Relaxed crystal structures

Pb3O4 (P42/mbc), relaxed in r2SCAN+rVV10:
{"group": "P4_2/mbc", "cell": {"a": 8.815, "c": 6.596}, "sites": [["Pb", "4d", 0, 0.5, 0.25], ["Pb", "8h", 0.1434, 0.1613, 0], ["O", "8g", 0.3279, 0.8279, 0.25], ["O", "8h", 0.0941, 0.6366, 0]]}

Ti2O3 (Pnma), relaxed in r2SCAN+rVV10:
{"group": "Pnma", "cell": {"a": 7.797, "b": 2.826, "c": 8.109}, "sites": [["Ti", "4c", 0.0308, 0.25, 0.1839], ["Ti", "4c", 0.1964, 0.25, 0.5191], ["O", "4c", 0.1213, 0.25, 0.947], ["O", "4c", 0.2932, 0.25, 0.1907], ["O", "4c", 0.4419, 0.25, 0.8755]]}

Pb2TiO4 (Pnma), relaxed in r2SCAN+rVV10:
{"group": "Pnma", "cell": {"a": 11.684, "b": 7.442, "c": 5.626}, "sites": [["Pb", "4a", 0, 0, 0], ["Pb", "4c", 0.2178, 0.25, 0.4868], ["Ti", "4c", 0.3996, 0.25, 0.9303], ["O", "4c", 0.0415, 0.25, 0.7105], ["O", "4c", 0.4123, 0.25, 0.254], ["O", "8d", 0.17, 0.5593, 0.2891]]}
